Relaxed structures: Pm-3m SmRh(100) on R3m KBrO3(11-20)

9 cells of SmRh(100) on 4 of KBrO3(11-20), with [010] along [1-100]; the film is strained by +2.3% and −1.7% in the plane and −0.2% along its normal. The learned potential PET-MAD placed the film on the substrate, for up to three pairs of terminations. DFT then relaxed up to 6 Å on each side of the interface, with the rest of the substrate held and the rest of the film rigid, and the same atoms of each slab alone.

The interface (28 Br, 28 K, 84 O, 36 Rh and 36 Sm atoms), relaxed in r2SCAN+rVV10:
212
Lattice="-8.0603 6.2914 0 -9.2344 -6.2914 0 0 0 46.08" pbc="T T F"
O -15.152 -1.426 6.57
O -10.828 -1.426 6.57
O -6.504 -1.426 6.57
O -2.18 -1.426 6.57
Br -11.013 -2.824 7.449
Br -6.689 -2.824 7.449
Br -10.426 3.468 7.449
Br -6.102 3.468 7.449
O -9.496 -3.494 7.57
O -5.172 -3.494 7.57
O -8.909 2.798 7.57
O -4.585 2.798 7.57
K -13.045 -0.009 7.75
K -8.721 -0.009 7.75
K -4.397 -0.009 7.75
K -0.074 -0.009 7.75
O -11.328 -2.247 8.979
O -7.005 -2.247 8.979
O -10.741 4.045 8.979
O -6.418 4.045 8.979
O -15.301 1.011 9.284
O -10.978 1.011 9.284
O -6.654 1.011 9.284
O -2.33 1.011 9.284
K -9.055 -3.283 10.551
O -13.541 -0.412 10.594
O -9.217 -0.412 10.594
O -4.893 -0.412 10.594
Br -15.162 -0.02 10.59
Br -10.838 -0.02 10.59
Br -6.514 -0.02 10.59
Br -2.191 -0.02 10.59
K -12.792 3.009 10.551
K -8.468 3.009 10.551
K -4.144 3.009 10.551
O -8.63 5.88 10.594
O -15.331 0.98 11.913
O -11.008 0.98 11.913
O -6.684 0.98 11.913
O -2.36 0.98 11.913
O -11.301 -2.165 12.233
O -6.977 -2.165 12.233
O -10.714 4.126 12.233
O -6.39 4.126 12.233
O -9.505 -3.568 13.549
Br -11.135 -3.187 13.549
Br -6.811 -3.187 13.549
K -13.083 -0.144 13.549
K -8.76 -0.144 13.549
K -4.436 -0.144 13.549
O -13.241 2.724 13.549
O -8.918 2.724 13.549
O -4.594 2.724 13.549
Br -10.548 3.104 13.549
Br -6.224 3.104 13.549
K -8.173 6.147 13.549
O -11.301 -2.165 14.864
O -6.977 -2.165 14.864
O -10.714 4.126 14.864
O -6.39 4.126 14.864
O -15.331 0.98 15.185
O -11.008 0.98 15.185
O -6.684 0.98 15.185
O -2.36 0.98 15.185
K -9.053 -3.29 16.5
O -13.535 -0.422 16.5
O -9.211 -0.422 16.5
O -4.888 -0.422 16.5
Br -15.165 -0.041 16.5
Br -10.841 -0.041 16.5
Br -6.518 -0.041 16.5
Br -2.194 -0.041 16.5
K -12.79 3.002 16.5
K -8.466 3.002 16.5
K -4.143 3.002 16.5
O -8.624 5.87 16.5
O -15.331 0.98 17.816
O -11.008 0.98 17.816
O -6.684 0.98 17.816
O -2.36 0.98 17.816
O -11.301 -2.165 18.137
O -6.977 -2.165 18.137
O -10.714 4.126 18.137
O -6.39 4.126 18.137
O -9.505 -3.568 19.452
Br -11.135 -3.187 19.452
Br -6.811 -3.187 19.452
K -13.083 -0.144 19.452
K -8.76 -0.144 19.452
K -4.436 -0.144 19.452
O -13.241 2.724 19.452
O -8.918 2.724 19.452
O -4.594 2.724 19.452
Br -10.548 3.104 19.452
Br -6.224 3.104 19.452
K -8.173 6.147 19.452
O -11.301 -2.165 20.768
O -6.977 -2.165 20.768
O -10.714 4.126 20.768
O -6.39 4.126 20.768
O -15.331 0.98 21.088
O -11.008 0.98 21.088
O -6.684 0.98 21.088
O -2.36 0.98 21.088
K -8.995 -3.316 22.327
O -9.208 -0.379 22.418
O -4.943 -0.418 22.424
O -13.493 -0.321 22.372
Br -15.125 -0.012 22.419
Br -10.829 -0.008 22.421
Br -6.559 -0.007 22.413
Br -2.213 -0.006 22.435
K -12.764 3.003 22.383
K -4.113 3.026 22.43
K -8.49 3.058 22.441
O -0.584 -0.385 22.476
O -15.308 1.027 23.71
O -2.413 1.02 23.721
O -10.979 1.05 23.703
O -6.715 1.065 23.681
O -10.972 -2.452 23.944
O -6.856 -2.426 23.968
O -10.809 4.004 24.09
O -14.585 -1.997 24.483
K -4.774 -0.225 25.172
K -13.14 0.238 25.269
K -8.849 0.5 25.343
K -9.234 -6.249 25.412
Br -11.233 -3.011 25.482
Br -6.901 -2.859 25.577
O -8.776 3.439 25.636
Br -10.443 3.77 25.71
O -5.237 -3.146 25.911
O -9.682 -3.519 26.016
Br -5.821 3.45 25.968
O -4.67 2.099 26.145
O -7.192 -1.291 26.218
O -2.47 -0.863 26.205
O -11.492 -1.521 26.262
O -7.044 5.383 27.764
Rh -8.445 3.617 27.914
Rh -14.937 0.787 27.961
Rh -5.019 -3.239 28.069
Rh -9.734 -3.735 28.193
Rh -10.286 1.227 28.192
Rh -5.175 1.771 28.176
Rh -12.225 -1.644 28.261
Rh -7.477 -1.083 28.283
Rh -2.698 -0.463 28.258
Sm -5.641 4.288 29.182
Sm -0.237 0.011 29.356
Sm -7.736 1.478 29.363
Sm -9.925 -1.284 29.478
Sm -5.119 -0.697 29.465
Sm -12.709 0.728 29.485
Sm -2.886 2.151 29.468
Sm -7.352 -3.479 29.555
Sm -10.563 3.496 29.573
Rh -9.763 -3.801 31.246
Rh -4.912 -3.128 31.235
Rh -12.46 -1.705 31.228
Rh -7.557 -0.963 31.248
Rh -15.139 0.337 31.241
Rh -5.371 1.788 31.193
Rh -8.06 3.874 31.163
Rh -2.714 -0.284 31.251
Rh -10.232 1.088 31.268
Sm -7.325 -3.454 32.855
Sm -10.012 -1.357 32.855
Sm -5.142 -0.658 32.855
Sm -0.273 0.041 32.855
Sm -12.698 0.74 32.855
Sm -7.829 1.439 32.855
Sm -2.96 2.138 32.855
Sm -10.516 3.536 32.855
Sm -5.646 4.235 32.855
Rh -9.759 -3.804 34.585
Rh -4.89 -3.105 34.585
Rh -12.446 -1.707 34.585
Rh -7.577 -1.008 34.585
Rh -2.708 -0.309 34.585
Rh -15.133 0.39 34.585
Rh -10.264 1.09 34.585
Rh -5.394 1.788 34.585
Rh -8.081 3.886 34.585
Sm -7.323 -3.454 36.209
Sm -10.01 -1.357 36.209
Sm -5.141 -0.657 36.209
Sm -0.271 0.042 36.209
Sm -12.697 0.741 36.209
Sm -7.827 1.44 36.209
Sm -2.958 2.139 36.209
Sm -10.514 3.537 36.209
Sm -5.645 4.236 36.209
Rh -9.762 -3.808 37.98
Rh -4.893 -3.109 37.98
Rh -12.449 -1.711 37.98
Rh -7.58 -1.012 37.98
Rh -2.71 -0.313 37.98
Rh -15.136 0.386 37.98
Rh -10.266 1.085 37.98
Rh -5.397 1.784 37.98
Rh -8.084 3.881 37.98
Sm -7.325 -3.459 39.491
Sm -10.012 -1.362 39.491
Sm -5.142 -0.663 39.491
Sm -0.273 0.036 39.491
Sm -12.698 0.735 39.491
Sm -7.829 1.434 39.491
Sm -2.96 2.133 39.491
Sm -10.516 3.531 39.491
Sm -5.647 4.23 39.491

The strained slab of Pm-3m SmRh(100) alone (36 Rh and 36 Sm atoms), relaxed in r2SCAN+rVV10:
72
Lattice="-8.0603 6.2914 0 -9.2344 -6.2914 0 0 0 25.6" pbc="T T F"
Rh -9.789 -3.879 7.18
Rh -4.92 -3.18 7.18
Rh -12.476 -1.782 7.18
Rh -7.606 -1.083 7.18
Rh -2.737 -0.384 7.18
Rh -15.162 0.315 7.18
Rh -10.293 1.014 7.18
Rh -5.424 1.713 7.18
Rh -8.111 3.81 7.18
Sm -7.354 -3.529 8.349
Sm -10.04 -1.432 8.349
Sm -5.171 -0.733 8.349
Sm -0.302 -0.034 8.349
Sm -12.727 0.665 8.349
Sm -7.858 1.364 8.349
Sm -2.989 2.063 8.349
Sm -10.544 3.462 8.349
Sm -5.675 4.161 8.349
Rh -9.788 -3.877 10.148
Rh -4.918 -3.178 10.148
Rh -12.474 -1.78 10.148
Rh -7.605 -1.081 10.148
Rh -2.736 -0.382 10.148
Rh -15.161 0.317 10.148
Rh -10.292 1.016 10.148
Rh -5.423 1.715 10.148
Rh -8.109 3.812 10.148
Sm -7.352 -3.526 11.755
Sm -10.039 -1.429 11.755
Sm -5.17 -0.73 11.755
Sm -0.301 -0.031 11.755
Sm -12.726 0.668 11.755
Sm -7.857 1.367 11.755
Sm -2.987 2.066 11.755
Sm -10.543 3.464 11.755
Sm -5.674 4.163 11.755
Rh -9.787 -3.876 13.484
Rh -4.918 -3.177 13.484
Rh -12.474 -1.779 13.484
Rh -7.605 -1.08 13.484
Rh -2.735 -0.381 13.484
Rh -15.161 0.318 13.484
Rh -10.291 1.017 13.484
Rh -5.422 1.716 13.484
Rh -8.109 3.814 13.484
Sm -7.351 -3.526 15.109
Sm -10.038 -1.429 15.109
Sm -5.168 -0.73 15.109
Sm -0.299 -0.031 15.109
Sm -12.724 0.668 15.109
Sm -7.855 1.368 15.109
Sm -2.986 2.067 15.109
Sm -10.542 3.465 15.109
Sm -5.673 4.164 15.109
Rh -9.79 -3.881 16.879
Rh -4.92 -3.182 16.879
Rh -12.476 -1.783 16.879
Rh -7.607 -1.084 16.879
Rh -2.738 -0.385 16.879
Rh -15.163 0.314 16.879
Rh -10.294 1.013 16.879
Rh -5.425 1.712 16.879
Rh -8.111 3.809 16.879
Sm -7.353 -3.532 18.391
Sm -10.039 -1.434 18.391
Sm -5.17 -0.735 18.391
Sm -0.301 -0.036 18.391
Sm -12.726 0.663 18.391
Sm -7.857 1.362 18.391
Sm -2.987 2.061 18.391
Sm -10.544 3.459 18.391
Sm -5.674 4.158 18.391
